Relaxed structures from a DFT study of SiH3SiH2 adsorbed on Mo/Si-terminated tetragonal MoSi2(110)

They can include metastable forms and reference structures, such as a clean host or a free molecule. Learned potentials proposed many of the starting structures, and made any amorphous part.

A slab (H5Mo28Si58), relaxed in rev-vdW-DF2 with the first 42 atoms held:
91
Lattice="12.0174 0 0 -6.0044 10.4182 0 0 0 22.5" pbc="T T F"
Si 10.746 0.245 6
Mo 8.155 0.744 6
Si 5.564 1.243 6
Si 3.021 1.733 6
Mo 0.43 2.232 6
Si 9.857 2.732 6
Si 7.314 3.222 6
Mo 4.723 3.721 6
Si 2.132 4.22 6
Si -0.411 4.71 6
Mo -3.002 5.209 6
Si 6.424 5.708 6
Si 3.881 6.198 6
Mo 1.29 6.697 6
Si -1.301 7.197 6
Si -3.844 7.686 6
Mo 5.583 8.186 6
Si 2.992 8.685 6
Si 0.449 9.175 6
Mo -2.142 9.674 6
Si -4.733 10.173 6
Mo 0 0 8.274
Si 9.426 0.499 8.274
Si 6.884 0.989 8.274
Mo 4.293 1.488 8.274
Si 1.702 1.988 8.274
Si -0.841 2.477 8.274
Mo 8.585 2.977 8.274
Si 5.994 3.476 8.274
Si 3.451 3.966 8.274
Mo 0.86 4.465 8.274
Si -1.731 4.964 8.274
Si 7.744 5.454 8.274
Mo 5.153 5.953 8.274
Si 2.562 6.452 8.274
Si 0.019 6.942 8.274
Mo -2.572 7.441 8.274
Si 6.854 7.941 8.274
Si 4.312 8.431 8.274
Mo 1.721 8.93 8.274
Si -0.871 9.429 8.274
Si -3.413 9.919 8.274
Mo 8.154 0.75 10.506
Mo 0.431 2.246 10.524
Mo 4.734 3.736 10.535
Mo 9.016 5.205 10.516
Si 6.444 5.702 10.549
Si 3.888 6.191 10.511
Si -1.316 7.198 10.546
Mo 5.575 8.166 10.539
Mo -2.146 9.673 10.505
Si 10.745 0.251 10.559
Si 5.566 1.237 10.565
Si 3.018 1.73 10.569
Si 9.863 2.729 10.579
Si 7.316 3.216 10.574
Si 2.142 4.21 10.569
Si -0.428 4.708 10.572
Mo 1.275 6.687 10.566
Si -3.854 7.691 10.567
Si 2.988 8.696 10.579
Si 0.448 9.182 10.579
Si -4.736 10.177 10.56
Mo 0.002 0.019 12.707
Mo 4.291 1.471 12.712
Mo 8.582 2.963 12.721
Mo -2.599 7.449 12.701
Mo 1.729 8.92 12.736
Si 9.402 0.51 12.805
Si 6.905 0.957 12.819
Si 1.671 1.988 12.841
Si 5.98 3.446 12.845
Si 3.484 3.897 12.825
Mo 0.891 4.48 12.766
Si -1.772 4.968 12.842
Si 7.782 5.441 12.819
Mo 5.164 5.947 12.803
Si 2.705 6.487 12.769
Si -0.077 7.007 12.828
Si 6.836 7.97 12.847
Si -0.916 9.441 12.827
Si -3.406 9.916 12.807
Si -0.792 2.488 12.861
Si 4.358 8.496 12.856
H 0.983 4.518 14.609
H 5.594 5.857 14.582
Si 1.28 6.26 14.604
Si 3.929 6.176 14.98
H 3.653 4.974 15.844
H 4.072 7.383 15.857
H 0.885 6.497 16.027

A slab (H5Mo28Si58), relaxed in rev-vdW-DF2 with the first 42 atoms held:
91
Lattice="12.0174 0 0 -6.0044 10.4182 0 0 0 22.5" pbc="T T F"
Si 10.746 0.245 6
Mo 8.155 0.744 6
Si 5.564 1.243 6
Si 3.021 1.733 6
Mo 0.43 2.232 6
Si 9.857 2.732 6
Si 7.314 3.222 6
Mo 4.723 3.721 6
Si 2.132 4.22 6
Si -0.411 4.71 6
Mo -3.002 5.209 6
Si 6.424 5.708 6
Si 3.881 6.198 6
Mo 1.29 6.697 6
Si -1.301 7.197 6
Si -3.844 7.686 6
Mo 5.583 8.186 6
Si 2.992 8.685 6
Si 0.449 9.175 6
Mo -2.142 9.674 6
Si -4.733 10.173 6
Mo 0 0 8.274
Si 9.426 0.499 8.274
Si 6.884 0.989 8.274
Mo 4.293 1.488 8.274
Si 1.702 1.988 8.274
Si -0.841 2.477 8.274
Mo 8.585 2.977 8.274
Si 5.994 3.476 8.274
Si 3.451 3.966 8.274
Mo 0.86 4.465 8.274
Si -1.731 4.964 8.274
Si 7.744 5.454 8.274
Mo 5.153 5.953 8.274
Si 2.562 6.452 8.274
Si 0.019 6.942 8.274
Mo -2.572 7.441 8.274
Si 6.854 7.941 8.274
Si 4.312 8.431 8.274
Mo 1.721 8.93 8.274
Si -0.871 9.429 8.274
Si -3.413 9.919 8.274
Mo 8.153 0.761 10.534
Si 3.036 1.726 10.545
Si 9.848 2.728 10.509
Si 7.295 3.228 10.549
Mo 4.719 3.724 10.51
Mo 9.012 5.19 10.538
Mo 1.293 6.697 10.503
Mo 5.587 8.194 10.527
Mo -2.136 9.674 10.511
Si 10.734 0.238 10.569
Si 5.574 1.24 10.565
Mo 0.439 2.217 10.567
Si 2.134 4.226 10.581
Si -0.406 4.717 10.578
Si 6.425 5.713 10.57
Si 3.878 6.198 10.564
Si -1.302 7.199 10.56
Si -3.847 7.691 10.578
Si 2.995 8.677 10.571
Si 0.449 9.168 10.563
Si -4.717 10.164 10.573
Mo 4.32 1.491 12.697
Mo 0.845 4.457 12.738
Mo 5.157 5.957 12.71
Mo -2.567 7.451 12.717
Mo 1.711 8.901 12.713
Mo 11.998 0.021 12.769
Si 9.371 0.438 12.826
Si 1.819 2.019 12.826
Si -0.963 2.555 12.768
Mo 8.576 2.98 12.803
Si 5.963 3.484 12.808
Si 3.494 3.978 12.84
Si -1.757 5.033 12.849
Si 7.756 5.481 12.838
Si 2.532 6.43 12.813
Si 0.036 6.925 12.795
Si 4.338 8.405 12.845
Si -0.885 9.439 12.823
Si -3.362 9.915 12.836
Si 6.902 0.954 12.853
Si 6.818 7.97 12.861
H 11.941 0.092 14.61
Si 0.281 1.821 14.602
H 8.146 3.077 14.582
Si 9.809 2.727 14.978
H 9.607 1.514 15.847
H -1.881 3.902 15.851
H 0.731 1.896 16.026

A slab (H5Mo28Si58), relaxed in rev-vdW-DF2 with the first 42 atoms held:
91
Lattice="12.0174 0 0 -6.0044 10.4182 0 0 0 22.5" pbc="T T F"
Si 10.746 0.245 6
Mo 8.155 0.744 6
Si 5.564 1.243 6
Si 3.021 1.733 6
Mo 0.43 2.232 6
Si 9.857 2.732 6
Si 7.314 3.222 6
Mo 4.723 3.721 6
Si 2.132 4.22 6
Si -0.411 4.71 6
Mo -3.002 5.209 6
Si 6.424 5.708 6
Si 3.881 6.198 6
Mo 1.29 6.697 6
Si -1.301 7.197 6
Si -3.844 7.686 6
Mo 5.583 8.186 6
Si 2.992 8.685 6
Si 0.449 9.175 6
Mo -2.142 9.674 6
Si -4.733 10.173 6
Mo 0 0 8.274
Si 9.426 0.499 8.274
Si 6.884 0.989 8.274
Mo 4.293 1.488 8.274
Si 1.702 1.988 8.274
Si -0.841 2.477 8.274
Mo 8.585 2.977 8.274
Si 5.994 3.476 8.274
Si 3.451 3.966 8.274
Mo 0.86 4.465 8.274
Si -1.731 4.964 8.274
Si 7.744 5.454 8.274
Mo 5.153 5.953 8.274
Si 2.562 6.452 8.274
Si 0.019 6.942 8.274
Mo -2.572 7.441 8.274
Si 6.854 7.941 8.274
Si 4.312 8.431 8.274
Mo 1.721 8.93 8.274
Si -0.871 9.429 8.274
Si -3.413 9.919 8.274
Mo 8.146 0.747 10.505
Mo 0.425 2.23 10.517
Mo 4.723 3.727 10.515
Mo -2.996 5.208 10.504
Mo 1.288 6.699 10.506
Mo -2.14 9.674 10.515
Si 10.73 0.25 10.571
Si 5.563 1.247 10.565
Si 3.013 1.734 10.565
Si 9.855 2.729 10.565
Si 7.303 3.228 10.572
Si 2.135 4.219 10.565
Si -0.413 4.708 10.563
Si 6.435 5.707 10.574
Si 3.87 6.199 10.572
Si -1.286 7.194 10.556
Si -3.839 7.679 10.579
Mo 5.589 8.181 10.585
Si 2.987 8.687 10.566
Si 0.442 9.178 10.566
Si -4.724 10.169 10.576
Mo 4.29 1.501 12.713
Mo 8.581 2.983 12.713
Mo 0.856 4.448 12.712
Mo -2.546 7.427 12.706
Mo 1.71 8.94 12.715
Mo 11.991 0.029 12.774
Si 9.366 0.526 12.823
Si 6.903 1 12.811
Si 1.672 2.006 12.816
Si -0.83 2.505 12.813
Si 5.953 3.478 12.847
Si 3.479 3.955 12.811
Si -1.751 4.965 12.809
Si 7.788 5.441 12.811
Mo 5.118 5.936 12.783
Si 2.501 6.451 12.835
Si 0.055 6.935 12.822
Si 4.26 8.45 12.845
Si -0.899 9.43 12.829
Si -3.357 9.94 12.847
Si 6.997 8.005 12.965
H 0.016 0.642 14.447
H 4.868 5.87 14.61
Si 5.922 7.194 14.898
Si 5.566 9.498 15.202
H 4.266 9.938 15.818
H 6.755 6.46 15.917
H -5.385 9.785 16.228

A slab (H5Mo28Si58), relaxed in rev-vdW-DF2 with the first 42 atoms held:
91
Lattice="12.0174 0 0 -6.0044 10.4182 0 0 0 22.5" pbc="T T F"
Si 10.746 0.245 6
Mo 8.155 0.744 6
Si 5.564 1.243 6
Si 3.021 1.733 6
Mo 0.43 2.232 6
Si 9.857 2.732 6
Si 7.314 3.222 6
Mo 4.723 3.721 6
Si 2.132 4.22 6
Si -0.411 4.71 6
Mo -3.002 5.209 6
Si 6.424 5.708 6
Si 3.881 6.198 6
Mo 1.29 6.697 6
Si -1.301 7.197 6
Si -3.844 7.686 6
Mo 5.583 8.186 6
Si 2.992 8.685 6
Si 0.449 9.175 6
Mo -2.142 9.674 6
Si -4.733 10.173 6
Mo 0 0 8.274
Si 9.426 0.499 8.274
Si 6.884 0.989 8.274
Mo 4.293 1.488 8.274
Si 1.702 1.988 8.274
Si -0.841 2.477 8.274
Mo 8.585 2.977 8.274
Si 5.994 3.476 8.274
Si 3.451 3.966 8.274
Mo 0.86 4.465 8.274
Si -1.731 4.964 8.274
Si 7.744 5.454 8.274
Mo 5.153 5.953 8.274
Si 2.562 6.452 8.274
Si 0.019 6.942 8.274
Mo -2.572 7.441 8.274
Si 6.854 7.941 8.274
Si 4.312 8.431 8.274
Mo 1.721 8.93 8.274
Si -0.871 9.429 8.274
Si -3.413 9.919 8.274
Mo 8.153 0.758 10.523
Mo 0.432 2.243 10.506
Mo 4.717 3.718 10.512
Mo -2.99 5.2 10.534
Si 6.406 5.714 10.545
Mo 1.301 6.702 10.514
Mo 5.578 8.188 10.527
Mo -2.148 9.653 10.541
Si 10.744 0.255 10.56
Si 5.561 1.233 10.571
Si 3.016 1.732 10.56
Si 9.87 2.732 10.557
Si 7.294 3.215 10.555
Si 2.14 4.223 10.56
Si -0.399 4.715 10.562
Si 3.879 6.205 10.583
Si -1.289 7.191 10.556
Si -3.864 7.683 10.595
Si 2.992 8.691 10.566
Si 0.442 9.177 10.579
Si -4.734 10.177 10.573
Mo -0.018 0.038 12.71
Mo 4.276 1.486 12.707
Mo 0.882 4.485 12.71
Mo 5.192 5.938 12.731
Mo 1.723 8.945 12.72
Si 9.406 0.495 12.803
Si 6.889 0.958 12.835
Si 1.679 2.014 12.819
Si -0.796 2.495 12.827
Mo 8.591 2.976 12.777
Si 5.922 3.444 12.831
Si 3.482 3.972 12.825
Si -1.663 4.968 12.809
Si 7.693 5.352 12.754
Si 2.554 6.472 12.842
Si 0.058 6.961 12.829
Mo -2.585 7.421 12.792
Si 4.298 8.444 12.835
Si 6.771 8.052 12.926
Si -0.921 9.441 12.879
Si -3.401 9.935 12.854
H 8.78 2.586 14.545
Si 7.785 6.793 14.643
H -2.516 7.291 14.613
Si 8.188 4.215 14.935
H 7.015 3.841 15.79
H 9.324 4.66 15.818
H 7.626 7.195 16.085

A slab (H5Mo28Si58), relaxed in rev-vdW-DF2 with the first 42 atoms held:
91
Lattice="12.0174 0 0 -6.0044 10.4182 0 0 0 22.5" pbc="T T F"
Si 10.746 0.245 6
Mo 8.155 0.744 6
Si 5.564 1.243 6
Si 3.021 1.733 6
Mo 0.43 2.232 6
Si 9.857 2.732 6
Si 7.314 3.222 6
Mo 4.723 3.721 6
Si 2.132 4.22 6
Si -0.411 4.71 6
Mo -3.002 5.209 6
Si 6.424 5.708 6
Si 3.881 6.198 6
Mo 1.29 6.697 6
Si -1.301 7.197 6
Si -3.844 7.686 6
Mo 5.583 8.186 6
Si 2.992 8.685 6
Si 0.449 9.175 6
Mo -2.142 9.674 6
Si -4.733 10.173 6
Mo 0 0 8.274
Si 9.426 0.499 8.274
Si 6.884 0.989 8.274
Mo 4.293 1.488 8.274
Si 1.702 1.988 8.274
Si -0.841 2.477 8.274
Mo 8.585 2.977 8.274
Si 5.994 3.476 8.274
Si 3.451 3.966 8.274
Mo 0.86 4.465 8.274
Si -1.731 4.964 8.274
Si 7.744 5.454 8.274
Mo 5.153 5.953 8.274
Si 2.562 6.452 8.274
Si 0.019 6.942 8.274
Mo -2.572 7.441 8.274
Si 6.854 7.941 8.274
Si 4.312 8.431 8.274
Mo 1.721 8.93 8.274
Si -0.871 9.429 8.274
Si -3.413 9.919 8.274
Mo 8.157 0.73 10.536
Mo 0.424 2.229 10.509
Mo 4.716 3.715 10.526
Mo 9.01 5.204 10.499
Mo 1.297 6.712 10.529
Mo 5.588 8.187 10.503
Si 3.002 8.684 10.545
Si 10.744 0.243 10.569
Si 5.579 1.241 10.568
Si 3.012 1.737 10.557
Si 9.858 2.734 10.559
Si 7.307 3.222 10.566
Si 2.132 4.22 10.567
Si -0.415 4.711 10.562
Si 6.426 5.709 10.562
Si 3.877 6.201 10.57
Si -1.302 7.194 10.569
Si -3.846 7.681 10.562
Si 0.427 9.18 10.605
Mo -2.144 9.69 10.554
Si -4.73 10.173 10.572
Mo 8.584 2.988 12.707
Mo 0.86 4.452 12.712
Mo 5.149 5.97 12.713
Mo -2.582 7.407 12.709
Mo 6.01 10.414 12.719
Si 9.437 0.546 12.834
Mo 4.299 1.524 12.793
Si 1.683 1.996 12.809
Si -0.822 2.474 12.806
Si 5.983 3.523 12.831
Si 3.462 3.986 12.823
Si -1.752 4.958 12.801
Si 7.759 5.446 12.804
Si 2.542 6.455 12.843
Si 0.032 6.904 12.825
Si 6.834 7.939 12.802
Si 4.322 8.434 12.789
Mo 1.737 8.938 12.795
Si 6.907 1.038 12.863
Si -3.437 9.901 12.86
Si -0.989 9.381 13.014
H 3.842 1.886 14.487
H 2.038 8.954 14.605
Si 0.415 9.467 14.921
Si 5.217 1.072 15.227
H 5.941 2.243 15.833
H 0.265 8.476 16.05
H 4.268 0.591 16.296
